Relaxed structures from a DFT study of these cases:
- an As dangling bond (backed by two Ga and one In) with added H near the interface of Al2O3 on In0.5Ga0.5As(110)
- an As dangling bond (backed by two Ga and one In) near the interface of Al2O3 on In0.5Ga0.5As(110)

They can include metastable forms and reference structures, such as a clean host or a free molecule. Learned potentials proposed many of the starting structures, and made any amorphous part.

A periodic cell (Al60As54Ga30H5In24O90, net moment 1 μB), relaxed in r2SCAN:
263
Lattice="11.849 0 0 0 12.4576 0 0.4713 -0.3127 30.4117" pbc="T T T"
As 1.667 4.207 0.14
As 7.307 8.422 0.145
As 1.602 8.331 0.169
As 1.639 0.101 0.284
As 7.596 4.386 0.444
Ga 3.064 6.3 0.5
Ga 9.075 2.325 0.642
Ga 8.792 6.575 0.614
As 7.81 0.048 0.715
Ga 8.88 10.191 0.665
Ga 2.696 10.402 0.81
Ga 2.795 2.191 0.875
H 8.688 0.146 1.946
In 0.197 4.24 2.313
In 0.101 0.055 2.421
In 0.214 8.332 2.394
In 6.013 8.329 2.422
In 6.013 4.297 2.533
As 10.379 6.305 2.507
In 5.926 0.011 2.551
As 4.368 6.303 2.621
As 4.385 10.384 2.587
As 10.416 10.369 2.588
As 4.47 2.172 2.65
As 10.443 2.187 2.709
As 1.731 4.222 4.528
As 7.603 8.365 4.544
As 1.686 0.032 4.575
As 7.585 0.013 4.625
As 7.639 4.199 4.611
Ga 8.973 6.309 4.574
As 1.694 8.35 4.591
Ga 9.006 10.417 4.62
Ga 3.055 2.098 4.689
Ga 8.958 2.083 4.67
Ga 3.084 6.317 4.686
Ga 3.058 10.421 4.664
In 11.598 4.168 6.183
In 0.148 0.015 6.676
In 6.054 0.019 6.742
In 6.06 4.175 6.704
As 4.463 6.252 6.732
As 10.296 6.325 6.694
In 0.124 8.348 6.663
In 6.064 8.33 6.666
As 4.451 10.4 6.706
As 10.364 10.415 6.701
As 10.303 2.022 6.77
As 4.448 2.1 6.753
H 1.188 4.095 7.693
As 1.718 -0.001 8.786
As 7.643 0.007 8.832
As 7.631 4.152 8.816
Ga 8.987 6.224 8.817
Ga 3.159 6.322 8.805
As 1.701 8.319 8.767
As 7.658 8.317 8.763
Ga 3.091 10.382 8.758
Ga 9.022 10.399 8.773
Ga 3.172 2.001 8.865
Ga 8.994 2.089 8.871
As 1.913 4.156 9.036
As 4.483 10.36 10.791
As 10.365 10.375 10.842
In 6.072 -0.022 10.931
In 11.987 -0.016 10.881
As 10.357 2.045 10.933
In 6.068 4.133 10.922
As 4.495 6.225 10.859
As 10.37 6.227 10.887
In 6.087 8.295 10.862
In 11.982 8.306 10.874
As 4.483 2.044 10.953
In 11.919 4.127 10.96
As 1.768 -0.066 12.937
Ga 3.117 6.205 12.893
As 1.762 8.284 12.921
Ga 3.17 10.344 12.861
Ga 8.941 10.376 12.867
As 7.609 0.001 13.037
Ga 3.122 2.021 13.041
Ga 8.987 2.051 13.016
As 1.774 4.115 12.964
As 7.621 4.135 13.036
Ga 9.008 6.198 12.979
As 7.636 8.259 12.965
In 11.864 -0.107 14.88
As 10.279 10.298 14.875
As 4.589 10.4 14.865
As 10.463 2.05 15.007
As 4.39 6.173 14.992
As 10.452 6.181 15.008
In 6.013 8.224 15.047
In 11.962 8.339 14.968
In 12.051 4.103 15.06
As 4.463 2.01 15.171
In 6.017 4.098 15.153
In 6.239 0.001 15.322
Ga 2.623 6.45 16.701
Ga 3.054 10.329 16.741
As 1.622 -0.093 16.924
Ga 8.917 10.257 16.936
Ga 2.807 2.027 17.034
As 7.935 3.823 16.997
Ga 9.031 6.012 17.017
As 7.581 8.052 17.167
As 1.419 8.499 17.162
Ga 9.622 1.737 17.34
As 1.511 4.255 17.329
As 7.812 -0.026 17.451
H 4.04 10.476 17.969
H 7.164 4.006 18.288
O 3.596 6.602 18.336
O 10.331 9.962 18.285
O 10.842 2.794 18.463
O 3.405 1.416 18.9
O 9.985 5.516 18.858
O 10.474 0.46 19.027
O 4.988 4.022 19.139
Al 11.355 4.415 19.114
Al 10.98 11.313 19.212
Al 2.107 0.104 19.293
Al 3.799 5.24 19.408
Al 3.865 7.803 19.593
Al 7.039 8.403 19.616
O 5.161 8.985 19.569
Al 9.743 9.062 19.72
O 8.052 9.832 19.679
O 0.791 11.146 19.727
O 8.762 7.62 19.868
Al 11.174 1.791 19.977
Al 4.029 2.64 20.002
O 6.27 11.518 20.063
O 2.779 4.04 20.233
O 3.195 11.234 20.243
O 1.11 1.323 20.276
Al 9.001 5.987 20.255
Al 4.854 10.572 20.325
O 5.94 2.247 20.408
Al 6.251 3.964 20.397
O 0.704 5.649 20.406
O 2.294 8.318 20.353
O 7.351 5.341 20.535
O 4.522 6.454 20.533
Al 1.878 10.064 20.536
O 10.933 3.565 20.748
O 11.287 8.498 20.656
Al 6.314 0.625 20.764
O 10.073 10.705 20.763
Al 8.097 11.15 20.769
Al 0.783 7.345 20.898
O 8.046 0.475 21.112
O 6.694 7.899 21.385
Al 1.661 4.563 21.5
Al 5.942 6.269 21.61
O 10.667 1.142 21.692
O 3.549 2.099 21.681
Al 1.859 1.735 21.809
O 5.449 4.446 21.916
O 9.822 5.887 21.874
Al 11.175 9.904 21.98
O 5.232 0.356 22.072
O 4.974 10.132 22.093
Al 9.007 1.357 22.241
O 1.184 9.916 22.153
Al 10.196 4.152 22.253
O 7.762 10.426 22.392
O 1.134 3.152 22.525
Al 6.45 9.205 22.545
O 8.732 3.092 22.606
O 2.629 5.388 22.714
O 0.566 7.023 22.705
O 1.408 0.446 22.963
Al 4.82 1.912 23.009
Al 10.626 7.1 23.008
Al 11.459 0.371 23.072
O 5.202 6.537 23.177
O 10.413 8.828 23.175
Al 4.752 11.548 23.237
Al 4.331 4.969 23.348
O 11.033 11.188 23.306
O 8.937 0.383 23.718
O 11.124 4.334 23.725
Al 1.968 9.604 23.715
O 2.891 8.118 23.817
O 6.447 1.9 23.89
Al 1.963 6.559 23.916
Al 7.958 11.329 23.949
Al 7.581 3.241 24.117
O 4.271 3.357 24.053
O 3.214 10.829 24.127
O 4.082 0.674 24.158
O 6.125 8.689 24.176
O 6.26 11.63 24.177
Al 0.459 2.94 24.311
O 11.171 1.506 24.382
Al 4.524 7.591 24.402
Al 2.339 0.517 24.491
O 6.894 4.697 24.639
O 10.121 6.656 24.624
Al 10.714 9.983 24.608
O 3.597 5.963 24.913
O 0.681 9.596 24.894
O 2.057 2.191 24.954
O 8.87 10.216 24.953
Al 5.996 0.588 25.297
Al 9.482 1.227 25.25
Al 11.227 5.279 25.27
O 8.81 2.875 25.351
O 0.906 6.334 25.385
Al 3.687 2.736 25.591
O 12.08 3.787 25.863
Al 6.553 8.447 25.889
O 2.061 -0.252 26.032
O 7.719 0.421 25.973
Al 3.337 10.985 25.971
O 7.517 6.949 26.055
O 4.836 8.078 26.126
Al 9.266 6.968 26.154
O 5.016 1.755 26.344
Al 6.84 5.254 26.275
O 4.953 11.431 26.286
O 10.784 10.27 26.395
Al 3.779 5.545 26.647
O 2.976 3.931 26.746
O 2.557 9.608 26.745
Al 0.693 9.841 26.743
O 10.197 5.595 26.766
Al 8.964 10.039 26.777
O 10.054 1.38 26.904
O 7.126 9.758 26.905
O 5.368 5.342 27.088
Al 1.185 6.742 27.136
Al 8.984 3.002 27.169
Al 1.303 3.601 27.263
O 9.443 8.314 27.266
O 2.901 6.895 27.442
O 7.738 4.277 27.469
Al 3.751 8.498 27.502
O 12.147 8.194 27.564
Al 5.767 10.693 27.683
Al 1.755 0.24 27.848
Al 7.947 0.308 27.753
O 0.946 1.913 27.812
O 0.632 11.26 27.928
O 9.066 11.396 27.946
O 0.73 5.214 27.956
Al 4.964 1.157 28.092
O 3.413 0.452 28.216
O 6.291 -0.168 28.296
Al 11.081 1.766 28.296
O 8.002 1.975 28.289
O 10.405 3.45 28.319
Al 10.843 5.151 28.361
O 4.731 9.543 28.455
Al 10.659 8.195 28.604
Al 10.796 11.34 28.629
Al 6.902 3.318 28.835
O 5.393 2.532 29.038
O 10.473 6.56 29.347
O 10.914 0.449 29.365
O 10.575 9.744 29.458
H 4.64 6 29.797

A periodic cell (Al60As54Ga30H5In24O90, charge +1), relaxed in r2SCAN:
263
Lattice="11.849 0 0 0 12.4576 0 0.4713 -0.3127 30.4117" pbc="T T T"
As 1.662 4.139 0.112
As 1.635 8.24 0.155
As 7.342 8.266 0.156
As 1.645 12.44 0.278
As 7.811 4.151 0.419
Ga 3.098 6.203 0.452
Ga 9.064 1.906 0.622
Ga 8.887 6.468 0.637
Ga 8.922 10.028 0.704
Ga 2.776 2.105 0.806
Ga 2.756 10.303 0.758
As 7.728 12.285 0.792
H 8.546 12.3 2.067
In 0.231 4.138 2.316
In 0.302 8.239 2.41
In 6.069 8.226 2.448
In 0.157 12.344 2.438
In 6.094 4.178 2.456
As 10.464 6.222 2.514
As 10.5 2.034 2.597
As 4.452 2.118 2.597
As 4.438 6.184 2.552
As 10.44 10.235 2.615
As 4.409 10.263 2.577
In 5.844 12.402 2.669
As 7.745 4.12 4.517
As 7.623 -0.045 4.633
Ga 2.972 2.02 4.592
Ga 9.054 2.003 4.631
As 1.684 4.126 4.556
Ga 3.14 6.147 4.619
Ga 9.098 6.227 4.59
As 1.755 8.213 4.609
As 7.643 8.249 4.57
Ga 9.012 10.314 4.641
As 1.689 12.359 4.585
Ga 3.083 10.302 4.658
In 0.124 -0.064 6.689
As 4.227 1.81 6.748
As 10.386 2.017 6.711
In 0.123 4.103 6.665
In 6.441 4.523 6.702
As 4.455 6.197 6.72
As 10.38 6.178 6.711
In 0.131 8.249 6.667
In 6.068 8.295 6.681
As 10.371 10.324 6.699
As 4.465 10.367 6.707
In 6.134 -0.054 6.771
H 4.838 3.213 6.757
Ga 9.064 2.002 8.811
As 1.688 4.097 8.778
Ga 3.082 6.157 8.801
Ga 9.067 6.205 8.832
As 1.72 8.238 8.752
As 7.66 8.249 8.772
Ga 3.09 10.31 8.771
Ga 9.026 10.326 8.777
As 1.669 12.354 8.805
As 7.669 -0.044 8.864
Ga 2.969 1.988 8.911
As 7.718 4.097 8.892
As 4.457 6.171 10.829
As 4.479 10.315 10.793
As 10.351 10.313 10.847
In 11.949 -0.07 10.908
In 6.032 -0.042 10.93
As 4.422 2.013 10.913
As 10.371 2.025 10.91
In 6.022 4.088 10.924
In 11.981 4.09 10.908
As 10.4 6.181 10.911
In 6.063 8.235 10.859
In 11.997 8.264 10.868
As 1.758 -0.094 12.939
Ga 3.106 6.167 12.891
As 1.762 8.255 12.919
Ga 3.159 10.318 12.869
Ga 8.905 10.341 12.859
As 7.586 -0.02 13.021
Ga 3.105 2.001 13.039
Ga 8.975 2.024 12.989
As 1.761 4.088 12.964
As 7.601 4.102 13.018
Ga 8.99 6.167 12.972
As 7.608 8.222 12.962
In 11.846 -0.117 14.88
In 11.931 8.32 14.946
As 10.257 10.288 14.859
As 4.57 10.388 14.875
As 10.444 2.04 14.99
As 4.377 6.159 14.991
As 10.423 6.165 15.001
In 6.006 4.084 15.149
In 12.03 4.093 15.055
In 5.994 8.211 15.054
As 4.449 1.999 15.162
In 6.221 -0.009 15.318
Ga 2.604 6.46 16.695
Ga 3.011 10.318 16.737
As 1.607 -0.082 16.922
Ga 8.904 10.265 16.925
Ga 2.791 2.041 17.025
As 7.921 3.828 16.996
Ga 9.008 6.022 17.019
As 1.372 8.493 17.145
As 7.564 8.063 17.171
Ga 9.603 1.748 17.335
As 1.494 4.267 17.325
As 7.797 -0.023 17.44
H 3.98 10.437 17.98
H 7.143 3.993 18.287
O 3.575 6.64 18.332
O 10.316 9.99 18.279
O 10.815 2.825 18.456
O 3.39 1.45 18.897
O 9.965 5.546 18.856
O 10.46 0.494 19.015
O 4.97 4.063 19.138
Al 11.335 4.444 19.101
Al 10.966 11.346 19.198
Al 2.093 0.139 19.29
Al 3.781 5.283 19.406
Al 3.849 7.845 19.585
Al 7.024 8.439 19.617
O 5.15 9.023 19.577
Al 9.725 9.1 19.717
O 8.033 9.869 19.679
O 0.774 11.183 19.726
O 8.748 7.658 19.872
Al 11.161 1.825 19.965
Al 4.012 2.68 19.993
O 6.251 11.56 20.068
O 2.763 4.081 20.235
O 3.182 11.277 20.247
O 1.096 1.36 20.273
Al 8.985 6.025 20.253
O 2.28 8.364 20.349
Al 4.839 10.609 20.33
O 5.921 2.292 20.413
Al 6.232 4.009 20.396
O 0.692 5.696 20.409
O 7.334 5.383 20.536
O 4.506 6.496 20.531
Al 1.865 10.107 20.535
O 10.93 3.604 20.743
O 11.268 8.541 20.66
Al 6.298 0.669 20.762
O 10.054 10.748 20.756
Al 8.08 11.192 20.763
Al 0.769 7.391 20.894
O 8.031 0.52 21.103
O 6.682 7.942 21.39
Al 1.645 4.61 21.497
Al 5.926 6.315 21.611
O 10.654 1.182 21.683
O 3.536 2.141 21.678
Al 1.847 1.781 21.802
O 5.433 4.492 21.921
O 9.81 5.929 21.872
Al 11.157 9.952 21.971
O 5.227 0.406 22.083
O 4.957 10.178 22.103
Al 8.996 1.4 22.23
Al 10.193 4.197 22.246
O 1.166 9.966 22.151
O 7.74 10.478 22.394
O 1.126 3.196 22.529
Al 6.436 9.248 22.547
O 8.728 3.135 22.606
O 2.607 5.438 22.719
O 0.551 7.078 22.707
O 1.403 0.493 22.964
Al 4.807 1.97 23
Al 10.609 7.151 23
Al 11.455 0.416 23.058
O 5.182 6.59 23.179
O 10.398 8.879 23.175
Al 4.74 11.598 23.239
Al 4.307 5.025 23.342
O 11.013 11.239 23.299
O 8.917 0.431 23.712
O 11.115 4.383 23.726
Al 1.943 9.661 23.712
O 2.872 8.18 23.826
O 6.435 1.961 23.893
Al 1.944 6.619 23.914
Al 7.935 11.377 23.949
Al 7.58 3.297 24.108
O 4.258 3.413 24.052
O 3.187 10.891 24.135
O 4.077 0.733 24.169
O 6.114 8.737 24.183
O 6.236 11.677 24.198
Al 0.451 2.991 24.307
O 11.164 1.554 24.368
Al 4.508 7.65 24.406
Al 2.332 0.562 24.492
O 10.107 6.713 24.624
Al 10.693 10.033 24.597
O 6.912 4.754 24.651
O 3.579 6.027 24.915
O 0.675 9.677 24.911
O 2.044 2.234 24.971
O 8.839 10.263 24.959
Al 9.49 1.272 25.227
Al 5.987 0.665 25.273
O 8.806 2.914 25.348
Al 11.214 5.335 25.264
O 0.887 6.396 25.39
Al 3.679 2.787 25.587
O 12.069 3.839 25.867
Al 6.534 8.515 25.899
O 2.041 -0.205 26.046
O 7.701 0.463 25.964
Al 3.308 11.018 25.97
O 7.503 7.016 26.071
O 4.801 8.182 26.132
Al 9.253 7.034 26.154
O 5.01 1.808 26.347
Al 6.833 5.315 26.282
O 4.909 11.466 26.322
O 10.753 10.322 26.374
Al 3.766 5.611 26.644
O 2.978 3.988 26.746
O 10.176 5.648 26.763
O 2.502 9.707 26.828
Al 0.637 9.948 26.764
Al 8.96 10.1 26.786
O 10.071 1.41 26.88
O 7.114 9.82 26.934
Al 8.966 3.05 27.15
O 5.358 5.434 27.082
Al 1.167 6.819 27.136
Al 1.308 3.67 27.257
O 9.431 8.371 27.287
O 2.884 6.962 27.439
O 7.716 4.311 27.48
Al 3.719 8.566 27.524
O 12.134 8.277 27.58
Al 7.901 0.34 27.728
Al 5.735 10.734 27.704
Al 1.746 0.323 27.815
O 0.93 1.976 27.821
O 0.726 5.275 27.951
O 0.483 11.462 27.959
O 9.056 11.466 27.984
Al 4.951 1.218 28.09
Al 11.072 1.855 28.236
O 6.265 -0.121 28.311
O 3.377 0.577 28.253
O 8.019 1.993 28.271
O 10.385 3.503 28.317
Al 10.84 5.206 28.345
O 4.711 9.585 28.504
Al 10.651 8.253 28.613
Al 6.931 3.327 28.845
Al 10.708 11.481 28.775
O 5.412 2.574 29.049
O 10.497 6.604 29.352
O 10.685 0.711 29.504
O 10.572 9.812 29.487
H 4.66 5.897 29.738

A periodic cell (Al60As54Ga30H5In24O90, charge +1), relaxed in r2SCAN:
263
Lattice="11.849 0 0 0 12.4576 0 0.4713 -0.3127 30.4117" pbc="T T T"
As 1.669 4.135 0.116
As 1.633 8.233 0.158
As 7.355 8.269 0.161
As 1.646 12.447 0.285
As 7.815 4.151 0.421
Ga 3.102 6.199 0.466
Ga 9.072 1.908 0.626
Ga 8.892 6.462 0.645
Ga 8.932 10.037 0.711
Ga 2.783 2.106 0.827
Ga 2.742 10.303 0.77
As 7.73 12.289 0.788
H 8.542 12.306 2.068
In 0.232 4.136 2.317
In 0.275 8.229 2.398
In 6.057 8.222 2.441
In 6.125 4.173 2.481
As 10.446 6.205 2.538
In 0.182 12.368 2.463
As 10.495 2.038 2.609
As 4.466 2.126 2.605
As 4.442 6.171 2.567
As 4.407 10.264 2.575
As 10.457 10.254 2.617
In 5.844 12.402 2.665
As 1.716 4.128 4.544
As 7.661 8.247 4.542
Ga 8.996 2.006 4.612
As 7.672 4.107 4.606
Ga 3.116 6.186 4.624
Ga 9.049 6.186 4.609
As 1.751 8.243 4.584
Ga 9.015 10.321 4.629
As 1.742 12.407 4.6
As 7.605 12.393 4.638
Ga 3.079 2.055 4.67
Ga 3.091 10.325 4.662
In 11.898 4.073 6.548
In 0.123 8.25 6.618
In 0.136 -0.06 6.661
As 4.457 2.035 6.739
As 10.344 1.982 6.69
In 6.101 4.082 6.717
As 4.518 6.184 6.672
As 10.375 6.181 6.707
In 6.118 8.28 6.651
As 4.484 10.332 6.699
As 10.378 10.329 6.691
In 6.072 -0.037 6.757
As 1.675 8.328 8.75
As 7.66 -0.056 8.831
Ga 3.12 1.896 8.816
Ga 9.029 2.007 8.805
As 1.458 3.728 8.769
As 7.682 4.09 8.801
H 2.397 4.951 8.777
Ga 9.033 6.173 8.799
Ga 3.379 6.619 8.762
As 7.677 8.249 8.764
Ga 3.113 10.349 8.75
Ga 9.033 10.332 8.768
As 1.698 12.356 8.773
As 4.492 10.328 10.786
As 10.366 10.324 10.838
In 11.983 -0.065 10.888
In 6.058 -0.032 10.916
As 4.442 2.024 10.903
As 10.339 1.984 10.914
In 6.082 4.068 10.875
As 4.507 6.179 10.852
As 10.382 6.173 10.886
In 6.107 8.271 10.867
In 11.98 8.256 10.895
In 11.91 4.058 10.996
As 1.768 -0.088 12.935
Ga 3.099 6.192 12.892
As 1.764 8.271 12.923
Ga 3.175 10.329 12.86
Ga 8.927 10.352 12.857
As 7.582 -0.03 13.03
Ga 3.123 1.998 13.026
Ga 8.967 2.01 13
As 1.78 4.093 12.964
As 7.606 4.101 13.011
Ga 9.001 6.161 12.968
As 7.635 8.228 12.974
In 11.858 -0.113 14.879
As 10.27 10.293 14.862
As 4.575 10.384 14.874
As 10.453 2.042 14.991
As 4.386 6.158 14.982
As 10.43 6.162 14.999
In 11.933 8.319 14.955
In 6.017 4.082 15.141
In 12.043 4.095 15.058
In 6.005 8.212 15.055
As 4.458 1.999 15.158
In 6.223 -0.013 15.324
Ga 2.615 6.454 16.694
Ga 3.016 10.311 16.736
As 1.619 -0.086 16.921
Ga 8.912 10.265 16.926
Ga 2.803 2.037 17.025
As 7.929 3.824 16.992
Ga 9.015 6.017 17.022
As 1.38 8.484 17.148
As 7.574 8.062 17.172
Ga 9.618 1.743 17.339
As 1.506 4.263 17.326
As 7.806 -0.024 17.442
H 3.988 10.425 17.976
H 7.138 3.988 18.273
O 3.589 6.635 18.328
O 10.325 9.987 18.279
O 10.828 2.825 18.459
O 3.399 1.446 18.896
O 9.973 5.543 18.856
O 10.47 0.492 19.011
O 4.98 4.057 19.14
Al 11.345 4.444 19.108
Al 10.974 11.343 19.2
Al 2.101 0.135 19.291
Al 3.792 5.278 19.406
Al 3.858 7.84 19.584
Al 7.033 8.435 19.619
O 5.159 9.019 19.577
Al 9.734 9.096 19.717
O 8.042 9.865 19.679
O 0.783 11.179 19.725
O 8.756 7.654 19.871
Al 11.169 1.823 19.969
Al 4.021 2.676 19.994
O 6.259 11.555 20.068
O 2.771 4.078 20.233
O 3.191 11.27 20.244
O 1.105 1.356 20.274
Al 8.993 6.021 20.254
O 2.287 8.357 20.346
Al 4.848 10.604 20.334
O 5.931 2.287 20.414
Al 6.24 4.003 20.401
O 0.697 5.688 20.406
O 7.343 5.377 20.535
O 4.516 6.492 20.529
Al 1.873 10.101 20.534
O 10.935 3.599 20.747
O 11.278 8.537 20.657
Al 6.306 0.663 20.765
O 10.063 10.744 20.755
Al 8.088 11.187 20.765
Al 0.776 7.385 20.894
O 8.039 0.515 21.105
O 6.691 7.937 21.391
Al 1.654 4.604 21.499
Al 5.933 6.31 21.613
O 10.661 1.176 21.683
O 3.544 2.137 21.678
Al 1.854 1.775 21.804
O 5.441 4.488 21.922
O 9.817 5.924 21.874
Al 11.166 9.946 21.971
O 5.232 0.399 22.083
O 4.965 10.172 22.105
Al 9.003 1.395 22.232
O 1.175 9.96 22.151
Al 10.198 4.191 22.25
O 7.749 10.472 22.394
O 1.133 3.191 22.53
Al 6.445 9.242 22.549
O 8.734 3.13 22.608
O 2.616 5.433 22.719
O 0.558 7.07 22.705
O 1.41 0.487 22.965
Al 4.814 1.962 23.003
Al 10.617 7.144 23.004
Al 11.461 0.411 23.06
O 5.188 6.586 23.179
O 10.406 8.873 23.173
Al 4.746 11.591 23.241
Al 4.316 5.019 23.345
O 11.021 11.233 23.298
O 8.925 0.425 23.714
O 11.122 4.379 23.728
Al 1.951 9.655 23.714
O 2.879 8.174 23.826
O 6.441 1.953 23.895
Al 1.952 6.612 23.916
Al 7.943 11.371 23.951
Al 7.583 3.29 24.112
O 4.264 3.406 24.053
O 3.195 10.884 24.136
O 4.082 0.725 24.168
O 6.123 8.73 24.184
O 6.244 11.671 24.196
Al 0.458 2.986 24.31
O 11.17 1.55 24.369
Al 4.515 7.645 24.407
Al 2.338 0.556 24.493
O 10.115 6.708 24.627
Al 10.701 10.027 24.598
O 6.914 4.747 24.653
O 3.587 6.02 24.916
O 0.681 9.67 24.91
O 2.051 2.228 24.97
O 8.847 10.256 24.959
Al 9.495 1.267 25.23
Al 5.992 0.654 25.279
O 8.811 2.909 25.35
Al 11.221 5.33 25.269
O 0.895 6.391 25.392
Al 3.685 2.782 25.588
O 12.077 3.834 25.869
Al 6.542 8.509 25.902
O 2.045 -0.211 26.045
O 7.71 0.456 25.966
Al 3.317 11.015 25.973
O 7.511 7.01 26.073
O 4.809 8.176 26.131
Al 9.261 7.029 26.159
O 5.015 1.801 26.348
Al 6.84 5.309 26.284
O 4.92 11.463 26.318
O 10.761 10.318 26.373
Al 3.773 5.605 26.647
O 2.985 3.982 26.747
O 10.184 5.644 26.767
O 2.51 9.702 26.827
Al 0.644 9.944 26.766
Al 8.969 10.096 26.787
O 10.079 1.406 26.881
O 7.123 9.816 26.933
O 5.365 5.43 27.084
Al 1.174 6.815 27.139
Al 8.974 3.046 27.153
Al 1.315 3.666 27.262
O 9.439 8.367 27.289
O 2.891 6.957 27.439
O 7.723 4.306 27.481
Al 3.726 8.561 27.524
O 12.14 8.273 27.581
Al 7.909 0.335 27.731
Al 5.744 10.73 27.704
Al 1.753 0.317 27.818
O 0.938 1.97 27.822
O 0.733 5.271 27.953
O 0.491 11.455 27.961
O 9.066 11.462 27.985
Al 4.957 1.211 28.092
Al 11.08 1.851 28.239
O 6.273 -0.126 28.31
O 3.385 0.561 28.251
O 8.027 1.988 28.273
O 10.394 3.499 28.318
Al 10.847 5.202 28.351
O 4.72 9.581 28.5
Al 10.658 8.249 28.618
Al 6.938 3.322 28.849
Al 10.717 11.477 28.78
O 5.418 2.569 29.047
O 10.506 6.601 29.356
O 10.693 0.706 29.505
O 10.581 9.809 29.49
H 4.665 5.899 29.752
